Relaxed structures from a DFT study of gaseous InF3(C2H4); name: (ethylene)trifluoroindium

They can include metastable forms and fragments. An ion may have rearranged or come apart. Learned potentials proposed many of the starting structures.

The neutral form of InF3(C2H4) (2 C, 3 F, 4 H and 1 In atoms, singlet), relaxed in ωB97X-D3(BJ):
10
pbc="F F F"
In -0.371 1.405 0.042
F -1.707 1.241 -1.36
F -0.978 1.528 1.883
F 1.353 2.187 -0.395
C -0.114 -1.175 0.499
C 0.682 -0.931 -0.553
H -1.163 -1.422 0.364
H 0.264 -1.159 1.516
H 0.297 -0.97 -1.568
H 1.736 -0.704 -0.428

The cation of InF3(C2H4) (2 C, 3 F, 4 H and 1 In atoms, charge +1, doublet), relaxed in ωB97X-D3(BJ):
10
pbc="F F F"
In -0.002 1.575 -0.877
F -1.72 1.259 -1.577
F -0.388 0.749 1.164
F 1.694 2.364 -0.72
C -0.395 -0.691 0.907
C 0.498 -0.909 -0.257
H -1.437 -0.954 0.734
H -0.014 -1.143 1.827
H 0.212 -1.615 -1.03
H 1.552 -0.635 -0.172

The anion of InF3(C2H4) (2 C, 3 F, 4 H and 1 In atoms, charge -1, doublet), relaxed in ωB97X-D3(BJ):
10
pbc="F F F"
In -0.138 1.346 -0.122
F -1.952 1.556 -0.955
F -0.312 1.951 1.783
F 1.06 2.688 -1.024
C -0.251 -1.622 0.419
C 0.633 -0.709 -0.299
H -1.181 -1.944 -0.037
H -0.185 -1.702 1.499
H 0.679 -0.897 -1.374
H 1.645 -0.665 0.109

The neutral form of InF2(C2H4) (2 C, 2 F, 4 H and 1 In atoms, doublet), relaxed in ωB97X-D3(BJ):
9
pbc="F F F"
In -0.715 -0.962 -1.4
F 1.055 -1.831 -1.483
F -0.755 0.791 -2.308
C -0.484 0.097 1.156
C 0.621 0.565 0.565
H -0.474 -0.831 1.721
H -1.412 0.66 1.144
H 1.553 0.012 0.591
H 0.61 1.5 0.014

The cation of InF2(C2H4) (2 C, 2 F, 4 H and 1 In atoms, charge +1, singlet), relaxed in ωB97X-D3(BJ):
9
pbc="F F F"
In -0.165 -0.582 -1.393
F 0.684 -2.265 -1.36
F -1.122 0.729 -2.355
C -0.467 0.023 1.025
C 0.661 0.659 0.621
H -0.419 -0.962 1.487
H -1.435 0.52 0.981
H 1.639 0.199 0.752
H 0.623 1.68 0.243

The anion of InF2(C2H4) (2 C, 2 F, 4 H and 1 In atoms, charge -1, singlet), relaxed in ωB97X-D3(BJ):
9
pbc="F F F"
In 1.365 1.949 -2.318
F -0.435 0.892 -2.278
F 1.961 1.418 -0.389
C -0.988 -0.83 0.419
C 0.022 -0.593 1.248
H -1.806 -1.493 0.699
H -1.017 -0.359 -0.562
H 0.831 0.071 0.949
H 0.067 -1.056 2.233
